Relaxed structures: In0.875Al0.125P/In0.9375Ga0.0625P on InP(001)

Each layer is strained to the substrate's lattice, and an alloy is one quasirandom cell.

A superlattice of the two layers (Al3GaIn44P48), relaxed in r2SCAN:
96
Lattice="8.3226 0 0 0 8.3226 0 0 0 34.7761" pbc="T T T"
In 0.011 0.01 0.689
In 4.15 0.01 0.689
In 0.01 4.15 0.694
Al 4.151 4.152 0.701
P 6.14 4.151 2.041
P 6.242 0.008 2.126
P 2.183 4.145 2.072
P 2.08 0.015 2.16
In 6.225 6.221 3.541
In 2.099 2.101 3.617
In 6.225 2.1 3.566
In 2.097 6.221 3.562
P 4.168 6.242 5.028
P 8.315 6.232 5
P 4.186 2.08 5.081
P 8.299 2.088 5.052
In 4.188 4.184 6.51
In 8.296 4.182 6.502
In 4.186 8.299 6.515
In 8.296 8.298 6.509
P 2.08 4.163 7.917
P 2.089 8.322 7.946
P 6.243 4.268 8.016
P 6.231 8.216 8.043
In 2.103 2.097 9.387
In 6.224 2.096 9.385
In 2.1 6.226 9.388
Al 6.227 6.224 9.387
P 8.219 6.241 10.705
P 0.001 2.078 10.803
P 4.268 6.14 10.79
P 4.166 2.181 10.888
Al 4.185 4.184 12.199
In 8.301 4.186 12.209
In 4.185 8.298 12.204
In 8.3 8.295 12.211
P 2.189 4.189 13.535
P 6.134 4.169 13.587
P 2.084 8.301 13.635
P 6.24 8.317 13.69
In 2.104 2.109 15.037
In 6.22 2.109 15.095
In 2.105 6.218 15.088
In 6.219 6.216 15.114
P 0.017 2.105 16.511
P 0.01 6.22 16.542
P 4.145 2.087 16.561
P 4.152 6.238 16.593
In 0.011 0.012 17.981
In 4.151 0.012 18.033
In 0.011 4.152 18.026
In 4.151 4.151 18.045
P 2.067 0.017 19.496
P 6.255 0.011 19.464
P 2.075 4.146 19.516
P 6.248 4.153 19.484
In 2.077 6.247 20.948
In 6.247 6.248 20.929
In 2.076 2.077 21.006
In 6.246 2.077 20.955
P 4.168 6.244 22.397
P 8.316 6.243 22.404
P 4.186 2.079 22.452
P 8.297 2.08 22.46
In 4.187 4.186 23.897
In 8.297 4.186 23.899
In 4.187 8.299 23.896
In 8.296 8.298 23.898
P 2.079 4.163 25.323
P 2.08 8.321 25.316
P 6.244 4.265 25.418
P 6.242 8.218 25.412
In 2.076 2.077 26.775
In 6.246 2.076 26.775
In 2.076 6.246 26.775
Ga 6.244 6.245 26.777
P 4.264 6.247 28.128
P 8.218 6.254 28.146
P 4.162 2.075 28.222
P 8.321 2.067 28.241
In 4.185 4.187 29.631
In 8.298 4.186 29.643
In 4.185 8.297 29.65
In 8.297 8.297 29.693
P 2.085 4.187 31.07
P 6.236 4.168 31.125
P 2.102 8.298 31.121
P 6.217 8.316 31.175
In 2.106 2.104 32.545
In 6.214 2.103 32.604
In 2.107 6.219 32.596
In 6.214 6.219 32.622
P 0.015 2.082 33.996
P 0.008 6.24 34.028
P 4.143 2.19 34.099
P 4.15 6.133 34.13
